Relaxed surfaces of TiSiMn2 (P4/mmm)

Miller indices refer to the conventional cell with roughly a = 4.0 Å, c = 3.0 Å. A slab's termination, or an adsorbate's site, needn't be the most stable one. Unless it was free, the lattice is the bulk crystal's, which may come from another functional.

A (001) slab (8 Mn, 4 Si and 4 Ti atoms, net moment 14.7 μB), relaxed in r2SCAN with the first 8 atoms held:
16
Lattice="3.9132 0 0 0 3.9132 0 0 0 26.2225" pbc="T T F"
Ti 0 0 10.642
Si 1.957 1.957 10.642
Mn 1.957 0 12.288
Mn 0 1.957 12.288
Ti 0 0 13.934
Si 1.957 1.957 13.934
Mn 1.957 0 15.58
Mn 0 1.957 15.58
Ti 0 0 7.465
Si 1.957 1.957 7.613
Mn 1.957 0 9.093
Mn 0 1.957 9.093
Ti 0 0 17.216
Si 1.957 1.957 17.216
Mn 1.957 0 18.959
Mn 0 1.957 18.959

A (112) slab (32 Mn, 16 Si and 16 Ti atoms, net moment 60.9 μB), relaxed in r2SCAN:
64
Lattice="5.5341 0 0 0 12.8786 0 0 0 26.0174" pbc="T T F"
Mn 1.37 12.549 7.288
Mn 4.165 12.549 7.288
Si 2.767 1.77 8.05
Ti 0 1.784 8.061
Si 2.767 8.31 8.148
Ti 0 7.971 8.193
Mn 1.415 3.788 8.804
Mn 4.119 3.788 8.804
Mn 1.382 10.211 8.769
Mn 4.153 10.211 8.769
Ti 2.767 5.978 9.364
Si 0 12.232 9.521
Ti 2.767 12.254 9.518
Si 0 5.771 9.621
Mn 1.39 1.391 10.197
Mn 4.144 1.391 10.197
Mn 1.38 7.832 10.237
Mn 4.154 7.832 10.237
Ti 0 3.407 10.942
Ti 0 9.838 10.903
Si 2.767 9.834 10.895
Si 2.767 3.428 10.962
Mn 1.405 5.424 11.611
Mn 4.129 5.424 11.611
Mn 1.386 11.86 11.616
Mn 4.149 11.86 11.616
Si 0 0.999 12.308
Ti 2.767 1.006 12.313
Si 0 7.423 12.304
Ti 2.767 7.431 12.309
Mn 1.382 3.023 13.035
Mn 4.153 3.023 13.035
Mn 1.386 9.454 12.982
Mn 4.149 9.454 12.982
Ti 0 5.046 13.708
Si 2.767 5.054 13.714
Ti 0 11.471 13.704
Si 2.767 11.478 13.709
Mn 1.382 0.617 14.402
Mn 4.153 0.617 14.402
Mn 1.362 7.052 14.407
Mn 4.172 7.052 14.407
Si 0 2.643 15.122
Ti 2.767 2.639 15.115
Si 0 9.049 15.056
Ti 2.767 9.069 15.075
Mn 1.387 4.644 15.78
Mn 4.147 4.644 15.78
Mn 1.377 11.086 15.821
Mn 4.157 11.086 15.821
Si 2.767 6.705 16.397
Ti 0 0.223 16.5
Si 2.767 0.245 16.496
Ti 0 6.499 16.654
Mn 1.385 2.266 17.249
Mn 4.149 2.266 17.249
Mn 1.352 8.689 17.213
Mn 4.182 8.689 17.213
Ti 2.767 4.506 17.824
Si 0 4.167 17.869
Si 0 10.706 17.968
Ti 2.767 10.692 17.957
Mn 1.398 12.807 18.73
Mn 4.137 12.807 18.73
